Relaxed surfaces of ZnBe31O32 (I-4m2)

Miller indices refer to the conventional cell with roughly a = 10.8 Å, c = 7.6 Å. A slab's termination, or an adsorbate's site, needn't be the most stable one. Unless it was free, the lattice is the bulk crystal's, which may come from another functional.

A (100) slab (62 Be, 64 O and 2 Zn atoms), relaxed in r2SCAN with the first 64 atoms held:
128
Lattice="7.6403 0 0 0 10.8088 0 0 0 23.4279" pbc="T T F"
O 0.924 4.036 9.641
Be 3.81 5.404 9.626
O 0.924 6.773 9.641
Be 3.81 0 9.687
Be 7.63 0 9.719
O 0.964 1.344 9.662
O 4.744 1.369 9.703
Be 0 2.682 9.652
Be 3.82 2.723 9.693
O 4.784 4.06 9.682
Be 7.63 5.404 9.657
O 4.784 6.749 9.682
Be 0 8.127 9.652
Be 3.82 8.086 9.693
O 4.744 9.44 9.703
O 0.964 9.465 9.662
O 2.731 5.404 10.842
O 2.856 0 11.027
Be 5.73 1.342 11.032
Be 1.91 1.351 11.023
O 2.856 2.712 11.03
O 6.716 2.671 11.006
Be 1.863 4.039 10.985
Be 5.777 4.015 11.009
O 6.691 5.404 11.023
Be 1.863 6.77 10.985
Be 5.777 6.793 11.009
O 2.856 8.097 11.03
O 6.716 8.138 11.006
Be 1.91 9.458 11.023
Be 5.73 9.467 11.032
O 6.689 0 11.053
Be 0.006 0 12.374
Be 3.814 0 12.374
O 0.964 1.347 12.374
O 4.771 1.321 12.374
Be 0.01 2.687 12.374
Be 3.83 2.656 12.374
O 4.91 3.872 12.374
O 0.949 4.053 12.374
Be 0 5.404 12.374
Zn 3.82 5.404 12.374
O 0.949 6.756 12.374
O 4.91 6.937 12.374
Be 0.01 8.121 12.374
Be 3.83 8.153 12.374
O 0.964 9.461 12.374
O 4.771 9.488 12.374
O 2.856 0 13.722
O 6.689 0 13.695
Be 5.73 1.342 13.717
Be 1.91 1.351 13.725
O 2.856 2.712 13.719
O 6.716 2.671 13.743
Be 5.777 4.015 13.74
O 6.691 5.404 13.726
Be 5.777 6.793 13.74
O 2.856 8.097 13.719
O 6.716 8.138 13.743
Be 1.91 9.458 13.725
Be 5.73 9.467 13.717
Be 1.863 4.039 13.763
Be 1.863 6.77 13.763
O 2.731 5.404 13.907
Zn 0.061 0 6.841
O 1.038 1.547 6.928
O 1.038 9.261 6.928
O 4.72 1.349 7.027
O 4.726 4.05 7.006
O 0.899 4.1 7.011
O 0.899 6.709 7.011
O 4.726 6.759 7.006
O 4.72 9.46 7.027
Be 4.013 0 7.204
Be 4.016 2.705 7.198
Be 0.201 2.776 7.184
Be 0.169 5.404 7.196
Be 4.026 5.404 7.161
Be 0.201 8.033 7.184
Be 4.016 8.104 7.198
O 2.848 0 8.296
Be 1.931 1.375 8.268
Be 5.709 1.354 8.324
O 2.877 2.724 8.327
O 6.673 2.695 8.292
Be 1.924 4.065 8.261
Be 5.734 4.051 8.277
O 2.869 5.404 8.262
O 6.658 5.404 8.305
Be 1.924 6.744 8.261
Be 5.734 6.757 8.277
O 2.877 8.085 8.327
O 6.673 8.114 8.292
Be 1.931 9.434 8.268
Be 5.709 9.455 8.324
O 6.581 0 8.427
Be 0.006 0 15.111
Be 3.826 0 15.108
O 0.95 1.344 15.1
O 4.758 1.352 15.075
Be 0.004 2.684 15.147
Be 3.822 2.707 15.111
O 0.915 4.039 15.137
O 4.76 4.056 15.09
Be 7.637 5.404 15.15
O 0.915 6.77 15.137
O 4.76 6.753 15.09
Be 0.004 8.125 15.147
Be 3.822 8.102 15.111
O 0.95 9.464 15.1
O 4.758 9.457 15.075
Be 3.806 5.404 15.189
Be 2.113 1.348 16.206
Be 5.906 1.347 16.199
Be 5.909 4.049 16.217
Be 2.093 4.053 16.241
Be 2.093 6.756 16.241
Be 5.909 6.76 16.217
Be 2.113 9.461 16.206
Be 5.906 9.462 16.199
O 2.818 0 16.379
O 6.612 0 16.361
O 2.808 2.702 16.378
O 6.602 2.694 16.393
O 6.6 5.404 16.396
O 2.808 8.106 16.378
O 6.602 8.115 16.393
O 2.79 5.404 16.464

A (112) slab (93 Be, 96 O and 3 Zn atoms), relaxed in r2SCAN:
192
Lattice="8.5445 0 0 0 15.286 0 0 0 24.1804" pbc="T T F"
O 7.128 14.622 6.913
Be 0.168 4.9 7.256
O 3.651 4.924 7.332
Be 0.543 9.458 7.293
Be 4.382 10.659 7.281
Be 5.58 15.189 7.273
O 4.291 0.784 7.362
O 8.079 3.388 7.357
O 8.086 6.335 7.38
O 3.735 9.144 7.403
O 8.036 10.435 7.352
O 3.827 12.087 7.425
Be 2.958 0.187 7.938
Be 6.946 2.472 7.924
Be 2.804 7.969 7.911
Zn 0.011 0.111 8.002
Be 2.716 4.028 7.98
Be 6.783 13.54 7.96
O 1.651 0.963 8.087
Be 6.788 5.8 8.054
O 1.279 8.47 8.061
Be 6.875 9.678 8.065
O 5.559 6.65 8.231
Be 2.568 11.664 8.157
O 5.586 2.964 8.282
O 1.291 4.715 8.341
O 5.563 10.442 8.322
O 1.264 12.384 8.267
Be 4.264 5.753 8.416
Be 4.412 1.997 8.517
O 5.473 14.173 8.456
Be 8.538 7.393 8.55
Be 0 11.548 8.584
Be 4.236 13.249 8.685
Be 0.04 3.775 8.839
Be 4.265 9.525 8.876
O 7.155 1.123 8.988
O 3.047 2.856 9.043
O 3.001 6.841 9.037
O 7.29 8.531 9.029
O 7.249 12.435 9.007
O 3.021 14.265 9.041
O 7.255 4.751 9.217
O 2.95 10.531 9.269
Be 1.79 1.871 9.417
Be 5.935 7.555 9.438
Be 5.903 3.845 9.544
Be 1.751 5.766 9.494
Be 1.658 13.432 9.466
Be 5.956 0.075 9.602
Be 5.972 11.499 9.554
Be 1.709 9.626 9.673
O 0.442 6.682 9.942
O 0.406 10.524 9.886
O 0.415 14.301 9.934
O 4.692 0.958 9.99
O 0.461 2.79 9.973
O 4.64 4.767 9.956
O 4.722 8.582 10.025
O 4.694 12.369 10.017
Be 7.727 9.559 10.35
Be 3.442 0.002 10.397
Be 7.668 1.908 10.368
Be 3.433 3.8 10.356
Be 7.693 5.682 10.42
Be 3.444 7.615 10.397
Be 7.71 13.429 10.374
Be 3.402 11.514 10.51
O 6.352 6.571 10.661
O 2.151 0.925 10.783
O 6.398 2.861 10.839
O 2.146 4.786 10.795
O 2.167 8.604 10.805
O 6.424 10.499 10.802
O 2.127 12.458 10.822
O 6.423 14.345 10.819
Be 0.842 0.009 11.167
Be 5.083 5.674 11.178
Be 0.902 7.628 11.208
Be 0.845 11.522 11.197
Be 5.119 1.916 11.25
Be 0.885 3.798 11.25
Be 5.104 9.592 11.284
Be 5.134 13.403 11.259
O 8.108 0.944 11.63
O 8.29 8.722 11.574
O 8.097 12.42 11.636
O 3.827 2.85 11.666
O 8.14 4.767 11.685
O 3.839 6.69 11.674
O 3.838 10.539 11.725
O 3.861 14.331 11.671
Be 6.837 0.023 12.09
Be 2.564 1.88 12.09
Be 6.837 3.801 12.09
Be 2.564 5.703 12.09
Zn 6.837 7.645 12.09
Be 2.564 9.564 12.09
Be 6.837 11.474 12.09
Be 2.564 13.424 12.09
O 5.565 0.944 12.55
O 1.302 2.85 12.514
O 5.533 4.767 12.495
O 1.29 6.69 12.506
O 1.29 10.539 12.456
O 5.576 12.42 12.544
O 1.268 14.331 12.509
O 5.384 8.722 12.607
Be 0.01 1.916 12.93
Be 4.243 3.798 12.93
Be 0.025 9.592 12.896
Be 8.539 13.403 12.922
Be 4.286 0.009 13.013
Be 0.045 5.674 13.002
Be 4.227 7.628 12.972
Be 4.284 11.522 12.984
O 7.276 2.861 13.341
O 2.977 0.925 13.397
O 2.982 4.786 13.385
O 2.961 8.604 13.375
O 7.249 10.499 13.378
O 3.002 12.458 13.358
O 7.25 14.345 13.361
O 7.321 6.571 13.519
Be 1.726 11.514 13.67
Be 1.687 0.002 13.783
Be 6.005 1.908 13.812
Be 1.696 3.8 13.824
Be 5.98 5.682 13.76
Be 1.685 7.615 13.783
Be 5.946 9.559 13.831
Be 5.963 13.429 13.806
O 0.436 0.958 14.19
O 4.668 2.79 14.207
O 0.489 4.767 14.225
O 4.687 6.682 14.239
O 0.407 8.582 14.155
O 0.435 12.369 14.163
O 4.714 14.301 14.247
O 4.723 10.524 14.295
Be 3.419 9.626 14.507
Be 7.717 0.075 14.579
Be 7.77 3.845 14.637
Be 7.702 11.499 14.626
Be 3.378 5.766 14.686
Be 7.739 7.555 14.742
Be 3.471 13.432 14.714
Be 3.339 1.871 14.764
O 2.179 10.531 14.912
O 6.418 4.751 14.963
O 2.082 2.856 15.138
O 2.128 6.841 15.144
O 2.107 14.265 15.14
O 6.518 1.123 15.192
O 6.383 8.531 15.152
O 6.424 12.435 15.173
Be 5.088 3.775 15.341
Be 0.864 9.525 15.304
Be 0.892 13.249 15.495
Be 5.135 7.393 15.63
Be 5.129 11.548 15.597
Be 0.717 1.997 15.663
O 8.2 14.173 15.725
O 3.838 4.715 15.839
Be 0.865 5.753 15.764
O 8.087 2.964 15.898
O 8.114 6.65 15.95
O 8.11 10.442 15.858
O 3.865 12.384 15.913
Be 2.561 11.664 16.024
O 3.477 0.963 16.093
Be 6.885 5.8 16.126
O 3.849 8.47 16.119
Be 6.798 9.678 16.116
Zn 5.117 0.111 16.178
Be 2.17 0.187 16.242
Be 2.413 4.028 16.201
Be 6.89 13.54 16.22
Be 6.727 2.472 16.256
Be 2.324 7.969 16.269
O 0.837 0.784 16.819
O 5.594 3.388 16.824
O 1.478 4.924 16.848
O 5.587 6.335 16.8
O 1.393 9.144 16.778
O 5.637 10.435 16.828
O 1.302 12.087 16.755
Be 4.96 4.9 16.924
Be 4.586 9.458 16.887
Be 0.746 10.659 16.9
Be 8.093 15.189 16.908
O 6.545 14.622 17.267

A (100) slab (62 Be, 64 O and 2 Zn atoms), relaxed in r2SCAN with the first 64 atoms held:
128
Lattice="7.6403 0 0 0 10.8088 0 0 0 23.6253" pbc="T T F"
Zn 0 0 9.719
Be 3.82 0 9.719
O 4.769 1.352 9.719
O 1.089 1.532 9.719
Be 0.01 2.749 9.719
Be 3.83 2.717 9.719
O 0.951 4.083 9.719
O 4.785 4.057 9.719
Be 3.826 5.404 9.719
Be 7.634 5.404 9.719
O 0.951 6.725 9.719
O 4.785 6.752 9.719
Be 0.01 8.06 9.719
Be 3.83 8.092 9.719
O 1.089 9.276 9.719
O 4.769 9.457 9.719
O 2.869 5.404 11.04
O 2.871 0 11.07
Be 1.957 1.389 11.084
Be 5.683 1.366 11.108
O 2.896 2.733 11.087
O 6.676 2.692 11.063
Be 1.91 4.062 11.061
Be 5.73 4.053 11.07
O 6.676 5.404 11.066
Be 1.91 6.747 11.061
Be 5.73 6.755 11.07
O 2.896 8.076 11.087
O 6.676 8.116 11.063
Be 1.957 9.42 11.084
Be 5.683 9.443 11.108
O 6.551 0 11.251
Be 3.81 0 12.436
O 0.964 1.344 12.411
Be 0 2.682 12.4
Be 3.82 2.723 12.441
O 0.924 4.036 12.39
O 4.784 4.06 12.431
Be 3.81 5.404 12.374
Be 7.63 5.404 12.406
O 4.784 6.749 12.431
O 0.924 6.773 12.39
Be 0 8.127 12.4
Be 3.82 8.086 12.441
O 0.964 9.465 12.411
Be 7.63 0 12.467
O 4.744 1.369 12.452
O 4.744 9.44 12.452
O 2.731 5.404 13.591
Be 1.863 4.039 13.734
Be 1.863 6.77 13.734
O 2.856 0 13.776
O 6.689 0 13.802
Be 5.73 1.342 13.781
Be 1.91 1.351 13.772
O 2.856 2.712 13.779
O 6.716 2.671 13.754
Be 5.777 4.015 13.757
O 6.691 5.404 13.771
Be 5.777 6.793 13.757
O 2.856 8.097 13.779
O 6.716 8.138 13.754
Be 1.91 9.458 13.772
Be 5.73 9.467 13.781
O 4.648 1.37 7.016
O 4.648 9.438 7.016
O 0.916 1.354 7.07
O 0.897 4.055 7.067
O 4.734 4.063 7.05
O 4.734 6.746 7.05
O 0.897 6.754 7.067
O 0.916 9.454 7.07
Be 0.199 0 7.165
Be 3.981 0 7.208
Be 0.203 2.701 7.242
Be 3.999 2.733 7.209
Be 0.194 5.404 7.239
Be 4.026 5.404 7.233
Be 0.203 8.107 7.242
Be 3.999 8.075 7.209
O 6.553 0 8.112
Be 1.962 1.388 8.312
Be 5.693 1.365 8.253
O 2.88 2.738 8.342
O 6.672 2.694 8.343
Be 1.924 4.067 8.325
Be 5.742 4.055 8.319
O 2.867 5.404 8.344
Be 1.924 6.742 8.325
Be 5.742 6.754 8.319
O 2.88 8.07 8.342
O 6.672 8.115 8.343
Be 1.962 9.421 8.312
Be 5.693 9.444 8.253
O 2.854 0 8.36
O 6.676 5.404 8.351
O 0.959 1.341 15.13
Be 0.026 2.677 15.145
O 4.878 3.9 15.15
O 0.928 4.045 15.114
Be 0.006 5.404 15.147
O 0.928 6.764 15.114
O 4.878 6.909 15.15
Be 0.026 8.132 15.145
O 0.959 9.468 15.13
Be 0.02 0 15.177
Be 3.832 0 15.181
O 4.775 1.33 15.162
Be 3.83 2.669 15.178
Be 3.83 8.14 15.178
O 4.775 9.479 15.162
Zn 3.738 5.404 15.299
Be 2.102 1.348 16.258
Be 5.952 1.342 16.266
Be 1.969 4.02 16.344
Be 6.003 4.011 16.265
Be 1.969 6.789 16.344
Be 6.003 6.798 16.265
Be 2.102 9.461 16.258
Be 5.952 9.467 16.266
O 2.804 0 16.438
O 6.655 0 16.446
O 2.783 2.711 16.431
O 6.702 2.668 16.449
O 6.629 5.404 16.424
O 2.783 8.097 16.431
O 6.702 8.141 16.449
O 2.473 5.404 16.751

A (211) slab (93 Be, 96 O and 3 Zn atoms), relaxed in r2SCAN with the first 72 atoms held:
192
Lattice="8.5445 0 0 3.4207 12.7869 0 0 0 26.2182" pbc="T T F"
Be 3.392 1.359 11.047
O 3.829 2.939 11.022
Be 8.551 4.584 11.055
O 8.971 6.174 11.059
Be 5.129 7.746 11.078
O 5.579 9.322 11.068
Be 10.222 10.936 11.078
O 10.509 12.532 11.195
Be 5.989 5.234 11.506
O 4.655 0.461 11.581
Be 0.867 2.112 11.588
O 1.299 3.693 11.584
O 6.412 6.835 11.57
Be 2.565 8.448 11.566
O 2.999 10.048 11.552
Be 7.693 11.637 11.576
Be 3.395 5.937 12.036
O 2.122 1.145 12.076
Be 6.837 2.739 12.076
O 7.267 4.334 12.073
O 3.845 7.535 12.091
Be 8.55 9.129 12.073
O 8.957 10.708 12.086
Be 5.164 12.315 12.106
O 4.647 4.957 12.378
Be 4.261 3.387 12.539
Be 7.655 0.233 12.638
O 8.116 1.83 12.591
Be 9.401 6.621 12.587
O 9.83 8.213 12.579
Be 5.995 9.822 12.59
O 6.429 11.414 12.612
Be 5.113 0.91 13.109
O 5.557 2.506 13.095
Be 1.736 4.12 13.105
O 2.144 5.717 13.107
Be 6.863 7.344 13.085
O 7.286 8.922 13.084
Be 3.421 10.52 13.074
O 3.842 12.114 13.092
Be 2.564 1.597 13.608
O 3.007 3.195 13.605
Be 7.746 4.764 13.606
O 8.113 6.38 13.602
Be 4.268 8.053 13.608
O 4.697 9.635 13.6
Be 9.391 11.183 13.605
O 9.807 12.784 13.65
O 3.839 0.688 14.125
Be 8.56 2.272 14.125
O 9.018 3.865 14.119
Zn 5.129 5.479 14.119
O 5.611 7.296 14.122
Be 10.251 8.671 14.102
O 10.689 10.269 14.072
Be 6.836 11.877 14.122
O 1.289 1.361 14.627
Be 6.018 2.917 14.638
O 2.99 7.767 14.632
Be 7.693 9.368 14.619
O 8.1 10.967 14.609
Be 4.276 12.557 14.629
O 6.585 4.438 14.695
Be 2.511 6.174 14.658
Be 8.521 6.838 15.132
O 8.958 8.418 15.107
Be 5.135 10.063 15.14
O 5.556 11.653 15.144
Be 6.837 0.438 15.163
O 7.287 2.014 15.153
Be 3.386 3.628 15.163
O 3.672 5.224 15.28
O 4.07 0.607 6.999
O 5.774 7.02 7.005
Be 5.354 5.637 7.145
Be 7.066 12.01 7.162
O 6.352 4.501 7.502
O 8.067 10.891 7.537
O 1.209 1.309 7.595
O 2.971 7.781 7.559
Be 4.363 12.686 7.557
Be 6.044 3.036 7.725
Be 2.677 6.379 7.661
Be 7.755 9.429 7.748
O 3.829 5.254 7.879
O 5.537 11.607 7.874
O 11.375 12.162 8.049
Be 6.779 0.523 8.093
O 7.108 2.007 8.061
O 8.834 8.42 8.069
Be 3.502 3.769 8.209
Be 8.558 6.951 8.217
Be 5.205 10.13 8.227
Be 4.246 1.134 8.384
O 9.785 5.918 8.392
Be 5.971 7.53 8.392
O 4.65 2.766 8.487
O 6.37 9.157 8.521
Be 11.129 10.711 8.61
Be 9.463 4.423 8.721
Be 1.709 1.826 8.896
Be 6.847 5.033 8.934
Be 3.428 8.196 8.91
O 2.152 3.488 8.958
O 3.857 9.86 8.994
Be 8.572 11.403 8.971
O 5.585 0.184 9.071
O 7.287 6.595 9.065
O 2.998 0.905 9.536
Be 7.7 2.532 9.466
O 8.136 4.14 9.49
Be 4.312 5.762 9.521
Be 9.42 8.87 9.486
O 9.863 10.48 9.506
Be 6.065 12.126 9.547
O 4.714 7.31 9.557
Zn 8.506 0.019 9.92
Be 5.132 3.186 10.048
O 5.553 4.787 9.993
O 7.295 11.168 10.048
O 9.015 1.816 10.062
Be 10.264 6.446 10.07
O 10.675 7.992 10.064
Be 6.86 9.574 10.078
O 2.966 5.49 10.492
Be 5.914 0.692 10.581
O 6.394 2.292 10.562
Be 2.573 3.882 10.565
Be 7.672 7.083 10.561
O 8.121 8.672 10.567
Be 4.311 10.232 10.588
O 4.842 11.765 10.575
Be 4.298 1.211 15.589
O 4.714 2.771 15.647
Be 6.024 7.667 15.611
Be 11.138 10.712 15.63
Be 9.437 4.325 15.655
O 9.794 5.953 15.675
O 6.445 9.207 15.68
O 11.54 12.329 15.689
Be 6.918 4.964 16.139
O 7.167 6.595 16.129
Be 8.565 11.366 16.066
O 5.47 0.192 16.151
Be 1.774 1.814 16.157
O 2.149 3.399 16.188
Be 3.487 8.223 16.153
O 3.876 9.819 16.178
O 9.81 10.476 16.538
O 3.056 0.834 16.637
Be 4.227 5.69 16.639
O 4.761 7.238 16.621
Be 5.973 12.067 16.597
Be 7.695 2.557 16.738
O 8.181 4.147 16.708
Be 9.389 8.912 16.688
O 5.574 4.924 17.125
Be 8.483 0.101 17.219
O 0.501 1.632 17.208
Be 10.194 6.47 17.209
O 2.209 8.001 17.221
O 7.309 11.31 17.151
Be 5.195 3.301 17.349
Be 4.389 0.045 17.408
Be 6.076 6.437 17.389
Be 6.937 9.666 17.367
O 6.484 2.469 17.728
O 2.991 5.514 17.741
O 8.23 8.788 17.744
O 4.712 11.904 17.712
Be 2.62 3.891 17.795
Be 4.361 10.261 17.825
Be 8.826 4.697 18.077
O 9.019 6.219 18.239
Be 6.242 1.102 18.343
O 3.889 3.12 18.275
Be 7.961 7.365 18.282
O 5.639 9.481 18.281
Zn 10.273 11.077 18.325
O 7.387 0.068 18.366
Be 1.144 2.218 18.548
Be 2.921 8.505 18.569
O 1.274 3.706 18.69
O 6.5 7.026 18.738
O 4.781 0.674 18.758
O 3.124 9.958 18.814
Be 5.202 12.722 18.833
Be 3.66 1.737 18.855
Be 3.557 6.219 18.897
Be 5.409 8.101 18.878
O 2.159 1.256 19.297
O 3.927 7.547 19.323

A (101) slab (62 Be, 64 O and 2 Zn atoms), relaxed in r2SCAN with the first 48 atoms held:
128
Lattice="8.5445 0 0 1.708 8.3721 0 0 0 25.6494" pbc="T T F"
O 9.77 7.978 10.658
Be 8.518 6.956 10.838
Be 5.152 0.692 10.884
O 6.422 1.743 10.869
Be 3.431 2.802 10.873
O 4.705 3.842 10.867
Be 1.708 4.91 10.884
O 2.992 5.944 10.869
Be 2.617 0.374 11.636
O 3.889 1.409 11.645
Be 0.89 2.49 11.636
O 2.158 3.529 11.645
Be 7.689 4.535 11.652
O 8.969 5.588 11.666
Be 5.98 6.628 11.652
O 7.268 7.671 11.666
Zn 0 0 12.432
O 1.456 1.189 12.427
Be 6.802 2.125 12.44
O 8.123 3.132 12.421
Be 5.129 4.188 12.427
O 6.41 5.234 12.423
Be 3.442 6.24 12.44
O 4.692 7.333 12.421
Be 4.272 1.756 13.217
O 5.536 2.816 13.209
Be 2.574 3.835 13.217
O 3.865 4.862 13.209
Be 9.392 5.876 13.242
Be 7.635 8.028 13.242
O 7.088 0.789 13.322
O 2.19 6.787 13.322
O 4.655 0.353 14.007
Be 1.743 1.423 14.011
O 3.008 2.456 14.013
Be 8.545 3.462 13.98
O 1.276 4.491 14.007
Be 6.831 5.578 13.975
O 8.114 6.626 13.997
Be 5.1 7.68 13.98
O 7.268 4.168 14.729
O 5.537 6.288 14.729
Be 7.655 1.067 14.819
O 8.966 2.08 14.774
Be 5.97 3.142 14.767
Be 4.272 5.221 14.767
Be 2.575 7.287 14.819
O 3.83 8.369 14.774
O 8.91 5.53 7.042
O 7.199 7.625 7.042
O 3.797 1.355 7.079
O 2.087 3.45 7.079
Be 2.697 0.454 7.168
Be 0.984 2.551 7.168
Be 7.808 4.636 7.156
Be 6.103 6.724 7.156
O 8.038 3.081 7.648
O 6.32 5.161 7.649
O 4.626 7.26 7.648
O 1.208 0.986 7.651
Be 0.028 0.023 7.956
Be 6.856 2.128 7.958
Be 5.149 4.205 7.989
Be 3.455 6.293 7.958
Be 4.221 1.699 8.449
Be 2.509 3.797 8.449
Be 9.338 5.879 8.411
Be 7.627 7.974 8.411
O 7.254 0.709 8.467
O 5.557 2.794 8.531
O 3.848 4.886 8.531
O 2.145 6.966 8.467
Be 1.752 1.431 9.333
Be 8.586 3.529 9.335
Be 6.86 5.602 9.326
O 8.083 6.601 9.34
Be 5.174 7.707 9.335
O 4.705 0.34 9.374
O 2.988 2.44 9.378
O 1.274 4.542 9.374
Be 7.669 1.049 10.06
O 8.965 2.087 10.069
Be 5.977 3.132 10.124
O 7.252 4.175 10.077
Be 4.264 5.23 10.124
O 5.54 6.271 10.077
Be 2.561 7.305 10.06
O 3.837 8.367 10.069
Be 5.206 0.758 15.512
Be 3.483 2.844 15.54
Be 1.783 4.95 15.512
O 6.409 1.796 15.596
O 4.712 3.848 15.575
O 3.04 5.921 15.596
Be 8.598 7.021 15.637
O 9.838 8.033 15.561
Be 7.676 4.528 16.211
Be 5.971 6.616 16.211
Be 2.508 0.296 16.263
Be 0.792 2.398 16.263
O 9 5.499 16.327
O 7.187 7.719 16.327
O 3.791 1.38 16.4
O 2.11 3.439 16.4
O 6.451 5.268 16.996
O 1.408 1.15 17.07
O 8.244 3.271 17.062
O 4.853 7.424 17.062
Be 5.176 4.227 17.279
Be 4.387 0.036 17.43
Be 0.164 0.134 17.412
Be 6.975 2.226 17.375
Be 0.912 4.292 17.43
Be 3.576 6.389 17.375
Be 2.597 2.121 17.508
O 7.489 0.889 18.015
O 5.755 2.965 18.025
O 4.056 5.046 18.025
O 2.368 7.16 18.015
Zn 7.266 5.933 18.481
Be 4.695 2.081 18.666
Be 2.978 4.184 18.666
Be 6.467 0.066 18.753
O 4.973 0.529 18.754
O 3.24 2.646 18.774
O 1.512 4.767 18.754
Be 1.358 6.324 18.753
O 8.528 6.964 19.214
